Relaxed structures from a DFT study of the reaction Si-N + HF → Si-F + H-N of one molecule with one Si-N bond in amorphous Si2N2O

They can include metastable forms, forms that only their symmetry keeps from distorting, and reference structures, such as a clean host or a free molecule. Many lattices were held, and may come from another functional. Learned potentials proposed many of the starting structures, and made any amorphous part.

A cell of the film with the gas or its products, at a minimum along the reaction's path (1 F, 1 H, 44 N, 22 O and 44 Si atoms), relaxed in r2SCAN+rVV10:
112
Lattice="11.0211 -0.1372 0.0608 -0.1372 10.9211 0.0347 0.0607 0.0347 10.7902" pbc="T T T"
Si 4.628 6.242 0.118
Si 1.798 1.736 0.321
N 10.259 7.421 0.321
N 6.62 2.102 0.475
Si 2.329 8.128 0.48
Si 9.216 6.151 0.81
N 3.067 0.701 0.917
O 5.865 6.977 0.884
Si 5.656 3.495 0.964
N 9.757 4.44 0.971
N 3.076 6.565 0.967
Si 6.314 0.529 1.172
O 1.214 2.88 1.303
O 9.91 9.922 1.268
Si 10.68 8.521 1.536
N 1.385 8.823 1.667
Si 0.037 3.849 1.829
O 7.627 0.069 2.018
N 4.533 2.76 2.085
N 6.046 4.725 2.229
O 0.934 5.15 2.222
Si 6.578 6.382 2.241
N 8.273 6.73 2.209
O 5.187 0.157 2.279
Si 3.929 1.191 2.329
Si 2.39 5.849 2.427
O 0.787 0.768 2.846
N 10.536 7.908 3.093
N 10.254 2.838 3.168
Si 4.787 4.03 3.199
O 3.447 4.903 3.199
Si 1.214 8.398 3.31
O 6.022 7.158 3.583
Si 7.639 0.058 3.664
N 2.018 6.945 3.7
Si 9.277 7.003 3.722
Si 10.619 1.281 3.88
N 3.468 0.886 3.973
O 7.746 3.345 4.048
O 9.47 5.415 4.03
Si 1.805 0.483 4.135
N 9.283 0.19 4.245
Si 9.272 3.819 4.153
N 6.395 1.044 4.401
N 7.323 9.415 4.449
N 1.453 9.706 4.351
O 5.237 3.543 4.682
Si 6.041 8.314 4.742
Si 4.896 0.239 4.899
N 4.7 9.405 4.944
Si 6.603 2.665 4.959
N 0.762 1.463 5.143
N 9.207 7.876 5.333
Si 8.8 9.599 5.292
Si 1.875 6.461 5.367
O 9.779 3.524 5.65
O 2.698 5.127 5.823
N 0.239 6.299 5.982
N 2.519 7.907 5.994
Si 1.621 9.343 5.981
N 5.539 7.39 6.244
Si 4.126 8.37 6.232
O 2.39 10.656 6.545
N 4.979 0.621 6.612
N 6.985 2.723 6.628
Si 10.432 4.698 6.605
Si 10.394 7.557 6.596
Si 0.888 2.126 6.719
N 0.17 9.228 6.793
O 8.859 10.132 6.845
N 0.699 3.866 7.082
Si 2.401 4.12 7.09
N 2.576 2.375 7.184
N 8.875 5.109 7.374
Si 5.988 1.638 7.55
Si 3.68 10.675 7.565
Si 7.552 4.009 7.662
Si 10.242 10.283 7.738
N 10.852 1.068 7.804
Si 5.958 6.736 7.803
N 4.009 9.059 7.792
N 6.152 5.034 7.911
F 2.496 6.864 8.11
O 7.378 7.379 8.242
O 3.44 4.624 8.263
N 10.103 7.218 8.267
Si 8.665 6.411 8.54
O 6.956 0.874 8.608
N 4.967 2.578 8.569
Si 3.33 2.06 8.694
Si 4.949 4.223 8.842
H 3.98 6.145 8.766
N 3.486 0.398 9.035
Si 3.182 8.138 8.988
N 7.99 3.303 9.196
N 4.617 6.868 9.171
N 10.194 9.648 9.346
Si 10.568 1.771 9.372
O 10.56 3.383 9.515
Si 10.878 8.05 9.556
N 1.544 8.208 9.746
Si 7.623 1.768 9.805
O 2.547 2.71 9.947
N 8.574 5.73 10.085
N 9.138 1.075 10.158
Si 9.222 4.127 10.151
N 0.544 1.017 10.404
N 5.063 4.593 10.533
N 3.69 8.968 10.548
Si 3.899 10.638 10.573
O 5.557 10.737 10.728
Si 10.081 10.743 10.667

A cell of the film after the reaction (1 F, 1 H, 44 N, 22 O and 44 Si atoms), relaxed in r2SCAN+rVV10:
112
Lattice="11.0211 -0.1372 0.0608 -0.1372 10.9211 0.0347 0.0607 0.0347 10.7902" pbc="T T T"
Si 4.639 6.234 0.145
Si 1.776 1.741 0.323
N 10.265 7.408 0.306
N 6.605 2.096 0.471
Si 2.306 8.098 0.455
Si 9.214 6.146 0.8
N 3.046 0.71 0.922
Si 5.645 3.495 0.956
N 9.748 4.438 0.964
N 3.076 6.559 0.964
O 5.845 6.978 0.961
Si 6.297 0.524 1.173
O 1.204 2.882 1.313
O 9.888 9.906 1.26
Si 10.666 8.508 1.526
N 1.37 8.809 1.642
Si 0.025 3.852 1.83
O 7.608 0.06 2.021
N 4.518 2.762 2.075
N 6.048 4.708 2.232
O 0.924 5.155 2.222
N 8.278 6.723 2.206
O 5.168 0.159 2.277
Si 3.913 1.195 2.33
Si 6.589 6.362 2.279
Si 2.386 5.848 2.427
O 0.77 0.759 2.843
N 10.535 7.899 3.087
N 10.238 2.834 3.161
Si 4.779 4.022 3.197
O 3.443 4.901 3.197
Si 1.213 8.395 3.295
O 6.052 7.126 3.631
Si 7.624 0.052 3.668
N 2.024 6.949 3.7
Si 9.276 6.997 3.72
Si 10.605 1.276 3.877
N 3.454 0.89 3.972
O 7.732 3.338 4.049
O 9.457 5.407 4.032
Si 1.792 0.48 4.13
N 9.27 0.185 4.246
Si 9.257 3.811 4.15
N 1.46 9.699 4.339
N 6.38 1.04 4.401
N 7.307 9.415 4.462
O 5.223 3.537 4.681
Si 6.031 8.31 4.762
Si 4.879 0.237 4.9
N 4.682 9.4 4.949
Si 6.589 2.66 4.961
N 0.749 1.458 5.138
N 9.199 7.871 5.324
Si 8.788 9.596 5.297
Si 1.87 6.457 5.369
O 9.771 3.509 5.643
O 2.689 5.123 5.825
N 0.23 6.288 5.97
N 2.494 7.899 6.03
Si 1.608 9.34 5.975
Si 4.109 8.372 6.248
N 5.523 7.394 6.252
O 2.366 10.656 6.546
N 4.954 0.64 6.607
N 6.968 2.723 6.63
Si 10.422 4.684 6.597
Si 10.388 7.549 6.581
Si 0.88 2.12 6.716
N 0.151 9.226 6.771
O 8.848 10.123 6.853
N 0.687 3.858 7.08
Si 2.39 4.118 7.096
N 2.565 2.37 7.178
N 8.867 5.087 7.371
Si 5.959 1.65 7.553
Si 3.656 10.699 7.564
Si 7.53 4.005 7.666
Si 10.24 10.273 7.734
N 10.847 1.057 7.801
Si 5.97 6.729 7.791
N 4.019 9.095 7.793
N 6.126 5.036 7.906
F 2.853 6.807 8.122
O 7.416 7.368 8.171
O 3.398 4.601 8.29
N 10.118 7.197 8.253
Si 8.68 6.397 8.522
O 6.923 0.87 8.605
N 4.953 2.599 8.578
Si 3.315 2.085 8.697
Si 4.902 4.255 8.832
N 3.468 0.42 9.036
Si 3.264 8.125 8.993
N 7.969 3.297 9.199
N 4.921 7.147 9.314
N 10.228 9.628 9.341
Si 10.55 1.759 9.366
O 10.539 3.37 9.511
Si 10.906 8.019 9.538
H 5.474 7.938 9.685
N 1.575 8.092 9.689
Si 7.605 1.758 9.798
O 2.519 2.716 9.951
N 9.118 1.046 10.134
Si 9.206 4.121 10.146
N 8.565 5.729 10.075
N 0.521 1.018 10.413
N 5.054 4.61 10.526
N 3.643 8.998 10.558
Si 3.869 10.661 10.576
O 5.536 10.726 10.73
Si 10.072 10.726 10.658

A cell of the film with the gas or its products, at a minimum along the reaction's path (1 F, 1 H, 44 N, 22 O and 44 Si atoms), relaxed in r2SCAN+rVV10:
112
Lattice="11.0211 -0.1372 0.0608 -0.1372 10.9211 0.0347 0.0607 0.0347 10.7902" pbc="T T T"
Si 4.654 6.271 0.064
H 6.829 8.259 0.193
N 10.412 7.386 0.301
Si 1.788 1.783 0.362
N 6.656 2.142 0.495
Si 2.366 8.068 0.469
Si 9.286 6.178 0.804
O 5.91 7.018 0.868
N 3.067 0.769 0.964
Si 5.677 3.536 0.955
N 9.802 4.467 0.99
N 3.146 6.585 1.012
Si 6.343 0.575 1.209
O 9.932 9.898 1.279
O 1.256 2.915 1.378
Si 10.721 8.51 1.528
N 1.426 8.814 1.638
Si 0.073 3.891 1.873
O 7.649 0.124 2.071
N 4.572 2.803 2.101
N 6.08 4.773 2.222
Si 6.625 6.418 2.244
N 8.325 6.772 2.195
O 5.202 0.203 2.307
O 0.975 5.198 2.268
Si 3.949 1.245 2.369
Si 2.445 5.881 2.471
O 0.793 0.73 2.892
N 10.592 7.91 3.096
N 10.286 2.855 3.196
Si 4.836 4.072 3.208
O 3.491 4.932 3.235
Si 1.265 8.414 3.309
O 6.063 7.207 3.58
Si 7.648 0.09 3.713
Si 9.312 7.023 3.723
N 2.091 6.99 3.756
Si 10.636 1.288 3.912
N 3.478 0.917 4.005
O 7.76 3.339 4.041
O 9.472 5.429 4.031
Si 1.825 0.474 4.177
Si 9.278 3.831 4.161
N 9.292 0.213 4.297
N 6.399 1.071 4.443
N 1.559 9.675 4.396
N 7.321 9.453 4.507
O 5.27 3.591 4.693
Si 6.051 8.334 4.777
Si 4.9 0.27 4.934
Si 6.619 2.696 4.984
N 4.69 9.424 4.988
N 0.778 1.46 5.174
N 9.22 7.893 5.326
Si 8.807 9.62 5.338
Si 1.895 6.461 5.404
O 9.755 3.54 5.666
O 2.676 5.095 5.802
N 0.245 6.303 5.979
Si 1.666 9.309 6.041
N 2.544 7.832 6.239
N 5.567 7.41 6.27
Si 4.17 8.389 6.296
N 4.955 0.702 6.63
Si 10.412 4.71 6.619
Si 10.398 7.561 6.587
O 2.392 10.64 6.615
Si 0.883 2.139 6.745
N 6.979 2.781 6.653
N 0.18 9.226 6.77
O 8.892 10.115 6.907
N 0.671 3.875 7.098
Si 2.37 4.142 7.109
N 2.56 2.402 7.213
N 8.871 5.139 7.394
Si 5.936 1.745 7.572
Si 3.696 10.745 7.603
Si 7.533 4.059 7.701
N 10.879 1.063 7.834
N 4.123 9.147 7.83
Si 10.302 10.271 7.764
N 6.14 5.082 7.936
Si 5.939 6.779 7.873
O 7.4 7.401 8.243
O 3.325 4.781 8.272
N 10.145 7.221 8.266
O 6.873 0.945 8.629
N 4.904 2.713 8.556
Si 8.685 6.451 8.555
Si 3.31 2.123 8.727
Si 4.846 4.38 8.825
N 3.499 0.461 9.077
Si 3.493 8.256 9.118
N 8.008 3.325 9.219
N 4.673 6.966 9.189
Si 10.562 1.765 9.396
N 10.405 9.623 9.368
O 10.563 3.375 9.544
Si 0.023 8.126 9.457
N 1.764 7.918 9.591
Si 7.628 1.781 9.808
O 2.512 2.758 9.975
N 9.127 1.008 10.108
N 8.613 5.758 10.101
Si 9.24 4.146 10.171
N 0.523 1.058 10.475
N 5.061 4.634 10.536
N 3.679 9.073 10.641
Si 3.902 10.742 10.636
Si 10.104 10.714 10.674
F 7.63 8.855 10.759
O 5.554 10.808 10.765

A cell of the film after the reaction (1 F, 1 H, 44 N, 22 O and 44 Si atoms), relaxed in r2SCAN+rVV10:
112
Lattice="11.0211 -0.1372 0.0608 -0.1372 10.9211 0.0347 0.0607 0.0347 10.7902" pbc="T T T"
Si 4.656 6.281 0.055
N 10.378 7.382 0.231
Si 1.8 1.761 0.33
N 6.703 2.213 0.363
Si 2.34 8.049 0.445
Si 9.271 6.159 0.749
Si 5.676 3.566 0.892
N 9.83 4.464 0.937
O 5.859 6.986 0.914
Si 6.407 0.667 1.005
N 3.084 0.755 0.952
N 3.118 6.568 0.974
O 9.907 9.868 1.214
O 1.25 2.91 1.309
Si 10.701 8.471 1.48
N 1.395 8.805 1.601
Si 0.092 3.891 1.831
O 7.624 0.046 1.925
N 4.472 2.903 1.988
N 8.321 6.775 2.128
O 5.346 0.542 2.214
N 6.16 4.709 2.18
Si 6.628 6.382 2.227
Si 3.939 1.336 2.331
O 1.017 5.16 2.279
Si 2.476 5.88 2.456
F 5.728 9.294 2.676
O 0.908 0.775 2.811
N 10.574 7.856 3.044
N 10.317 2.839 3.144
Si 4.876 4.079 3.155
O 3.59 5.026 3.246
H 9.226 10.629 3.169
Si 1.24 8.392 3.269
Si 6.651 10.523 3.331
N 2.088 6.991 3.725
O 6.13 6.97 3.692
Si 9.276 6.984 3.682
Si 10.74 1.293 3.844
N 3.505 0.862 3.95
O 7.777 3.113 3.95
O 9.352 5.37 3.981
N 9.576 0.001 4.098
Si 1.858 0.439 4.127
Si 9.237 3.756 4.096
N 6.307 0.862 4.437
N 7.31 9.358 4.446
N 1.547 9.653 4.355
O 5.292 3.457 4.589
Si 6.041 8.215 4.776
Si 6.612 2.508 4.886
Si 4.808 0.207 5.009
N 4.674 9.364 5.041
N 0.832 1.463 5.122
Si 8.801 9.641 5.195
N 9.203 7.882 5.267
Si 1.883 6.447 5.363
O 9.732 3.495 5.606
O 2.67 5.084 5.762
N 0.221 6.283 5.891
Si 1.65 9.279 6.002
N 2.518 7.802 6.227
N 5.54 7.361 6.294
Si 4.15 8.34 6.318
Si 10.396 4.691 6.529
Si 10.373 7.543 6.514
N 6.948 2.724 6.567
O 2.38 10.614 6.573
N 4.895 0.685 6.662
Si 0.895 2.135 6.695
N 0.166 9.2 6.727
O 8.911 10.2 6.748
N 0.659 3.868 7.029
Si 2.362 4.139 7.073
N 2.557 2.402 7.19
N 8.851 5.143 7.284
Si 5.921 1.729 7.542
Si 7.533 4.034 7.585
Si 3.645 10.711 7.613
Si 10.284 10.27 7.674
N 10.898 1.051 7.781
N 4.089 9.125 7.834
N 6.147 5.05 7.897
Si 5.936 6.751 7.879
O 3.327 4.769 8.233
N 10.142 7.19 8.2
O 7.395 7.388 8.251
N 4.908 2.695 8.543
Si 8.682 6.417 8.486
O 6.897 0.935 8.574
Si 3.308 2.113 8.7
Si 4.847 4.369 8.792
N 3.447 0.448 9.069
N 8.107 3.309 9.073
Si 3.48 8.228 9.113
N 4.668 6.95 9.175
Si 10.605 1.746 9.346
N 10.352 9.607 9.29
Si 0.007 8.112 9.388
O 10.633 3.352 9.521
N 1.744 7.909 9.561
Si 7.688 1.811 9.693
O 2.522 2.748 9.952
N 8.627 5.72 10.033
N 9.153 1.007 10.061
Si 9.294 4.132 10.101
N 0.553 1.012 10.425
N 5.065 4.65 10.489
N 3.656 9.057 10.629
Si 3.878 10.721 10.612
Si 10.119 10.695 10.61
O 5.532 10.807 10.693

A cell of the film with the gas or its products, at a minimum along the reaction's path (1 F, 1 H, 44 N, 22 O and 44 Si atoms), relaxed in r2SCAN+rVV10:
112
Lattice="11.0211 -0.1372 0.0608 -0.1372 10.9211 0.0347 0.0607 0.0347 10.7902" pbc="T T T"
Si 1.737 1.717 0.322
N 10.353 7.345 0.264
Si 2.323 8.047 0.438
N 6.609 2.102 0.465
Si 9.247 6.123 0.774
O 5.848 6.958 0.85
N 3.034 0.731 0.921
Si 5.629 3.502 0.926
N 9.748 4.406 0.968
N 3.089 6.561 0.98
Si 6.296 0.542 1.185
O 9.838 9.826 1.242
O 1.196 2.86 1.321
Si 10.669 8.457 1.497
N 1.369 8.788 1.604
Si 0.029 3.84 1.847
O 7.6 0.068 2.036
N 4.523 2.764 2.072
N 6.06 4.714 2.196
Si 6.576 6.379 2.195
N 8.284 6.734 2.153
O 5.151 0.165 2.272
Si 3.901 1.209 2.337
O 0.936 5.133 2.26
Si 2.401 5.842 2.428
O 0.749 0.679 2.858
N 10.547 7.859 3.065
N 10.243 2.801 3.165
Si 4.802 4.035 3.176
O 3.467 4.91 3.191
Si 1.218 8.372 3.274
O 6.037 7.144 3.56
Si 7.602 0.038 3.681
N 2.044 6.949 3.717
Si 9.262 6.972 3.685
Si 10.591 1.236 3.879
N 3.432 0.867 3.972
O 7.723 3.276 4.015
O 9.416 5.377 3.995
Si 1.78 0.423 4.146
Si 9.236 3.779 4.13
N 9.249 0.16 4.259
N 6.354 1.019 4.409
N 1.512 9.627 4.369
N 7.277 9.402 4.472
O 5.227 3.543 4.662
Si 6.011 8.277 4.747
Si 4.856 0.216 4.899
Si 6.573 2.645 4.952
N 4.649 9.37 4.957
N 0.731 1.409 5.142
N 9.175 7.84 5.292
Si 8.763 9.565 5.3
Si 1.851 6.414 5.36
O 9.727 3.491 5.633
O 2.619 5.035 5.739
N 0.202 6.25 5.941
Si 1.624 9.255 6.012
N 5.534 7.365 6.25
N 2.504 7.778 6.206
Si 4.132 8.336 6.269
N 4.91 0.656 6.593
N 6.932 2.733 6.622
Si 10.377 4.661 6.589
Si 10.354 7.506 6.552
O 2.345 10.589 6.589
Si 0.841 2.085 6.713
N 0.136 9.171 6.739
O 8.844 10.063 6.868
N 0.632 3.822 7.086
Si 2.337 4.089 7.055
N 2.523 2.347 7.165
N 8.832 5.084 7.361
Si 5.888 1.698 7.539
Si 3.655 10.695 7.568
Si 7.491 4.01 7.668
Si 10.25 10.209 7.728
N 10.835 1.002 7.8
N 4.086 9.102 7.798
N 6.11 5.04 7.918
Si 5.899 6.74 7.86
O 3.308 4.727 8.197
N 10.104 7.165 8.229
O 7.364 7.36 8.242
N 4.863 2.666 8.531
Si 8.646 6.393 8.523
O 6.827 0.894 8.592
Si 3.268 2.074 8.683
Si 4.807 4.338 8.797
N 3.471 0.416 9.044
Si 3.454 8.222 9.093
N 7.97 3.265 9.184
N 4.619 6.918 9.153
N 10.319 9.56 9.334
Si 10.506 1.677 9.361
Si -0.016 8.069 9.421
O 10.509 3.292 9.53
N 1.722 7.961 9.557
H 0.811 4.434 9.667
Si 7.572 1.729 9.778
O 2.419 2.697 9.909
F 1.118 5.31 9.872
N 9.069 0.944 10.08
N 8.574 5.7 10.07
Si 9.173 4.088 10.158
N 0.47 0.98 10.446
N 5 4.591 10.508
N 3.66 9.031 10.621
Si 10.048 10.647 10.644
Si 3.881 10.695 10.602
O 5.541 10.755 10.733
Si 4.67 6.277 10.831

A cell of the film after the reaction (1 F, 1 H, 44 N, 22 O and 44 Si atoms), relaxed in r2SCAN+rVV10:
112
Lattice="11.0211 -0.1372 0.0608 -0.1372 10.9211 0.0347 0.0607 0.0347 10.7902" pbc="T T T"
N 10.307 7.319 0.216
Si 1.896 1.639 0.344
N 6.606 2.073 0.399
Si 2.335 8.002 0.382
F 0.354 4.022 0.606
Si 9.023 6.208 0.67
O 5.847 6.991 0.794
N 3.168 0.61 0.859
Si 5.704 3.522 0.877
N 8.942 4.469 0.899
N 3.115 6.526 0.951
Si 6.347 0.524 1.145
O 9.882 9.843 1.18
Si 10.676 8.448 1.437
N 1.384 8.769 1.532
H 9.199 3.808 1.613
O 1.841 2.48 1.766
O 7.652 0.057 2.002
N 4.584 2.827 2.041
Si 0.69 3.554 2.081
N 6.182 4.735 2.127
N 8.24 6.904 2.117
Si 6.567 6.432 2.154
O 5.212 0.236 2.256
Si 3.931 1.261 2.28
Si 2.616 5.898 2.515
O 1.324 4.893 2.663
O 0.689 0.555 2.875
N 10.582 7.88 3.019
N 10.395 2.783 3.074
Si 4.959 4.078 3.14
Si 1.248 8.407 3.221
O 3.8 5.155 3.294
O 5.981 7.186 3.492
Si 7.611 0.021 3.643
Si 9.27 7.022 3.612
N 2.111 7.025 3.705
O 9.443 5.4 3.826
N 3.446 0.908 3.915
Si 10.592 1.182 3.882
O 7.883 3.164 3.91
Si 9.355 3.802 4.016
Si 1.804 0.433 4.115
N 9.235 0.165 4.264
N 1.573 9.64 4.334
N 6.386 1.011 4.366
N 7.274 9.4 4.454
O 5.392 3.57 4.609
Si 5.983 8.299 4.686
Si 4.864 0.248 4.839
Si 6.691 2.618 4.872
N 4.637 9.405 4.899
N 0.752 1.427 5.124
N 9.19 7.866 5.24
Si 1.875 6.446 5.339
Si 8.749 9.579 5.303
O 9.822 3.546 5.522
O 2.64 5.073 5.753
N 0.217 6.291 5.877
Si 1.643 9.296 5.98
N 5.488 7.368 6.15
N 2.497 7.809 6.205
Si 4.122 8.371 6.206
N 4.922 0.68 6.532
N 6.996 2.718 6.543
Si 10.4 4.701 6.534
Si 10.39 7.568 6.474
O 2.364 10.623 6.568
Si 0.855 2.12 6.707
N 0.143 9.247 6.673
O 8.859 10.089 6.869
N 0.64 3.862 7.062
Si 2.338 4.12 7.068
N 2.522 2.376 7.191
N 8.823 5.114 7.246
Si 5.914 1.717 7.466
Si 3.692 10.716 7.526
Si 7.467 4.041 7.551
Si 5.88 6.758 7.743
N 4.101 9.112 7.75
Si 10.28 10.272 7.715
N 10.855 1.069 7.822
N 6.087 5.066 7.786
O 7.344 7.428 8.031
N 10.103 7.244 8.139
O 3.288 4.741 8.238
Si 8.629 6.48 8.344
O 6.813 0.875 8.531
N 4.891 2.698 8.451
Si 3.313 2.09 8.689
Si 4.836 4.363 8.741
N 3.55 0.423 9.016
Si 3.444 8.186 9.009
N 7.791 3.305 9.09
N 4.632 6.905 9.074
N 10.423 9.627 9.324
Si 10.495 1.834 9.374
O 10.296 3.434 9.419
Si -0.03 8.08 9.384
N 1.711 7.848 9.513
Si 7.555 1.734 9.702
N 8.501 5.85 9.877
N 9.079 0.99 10.019
O 2.534 2.694 9.982
Si 8.934 4.184 10.015
N 5.071 4.606 10.45
N 0.454 1.179 10.534
N 3.656 8.98 10.529
Si 3.989 10.622 10.54
Si 10.093 10.734 10.621
O 5.641 10.64 10.725
Si 4.705 6.279 10.761
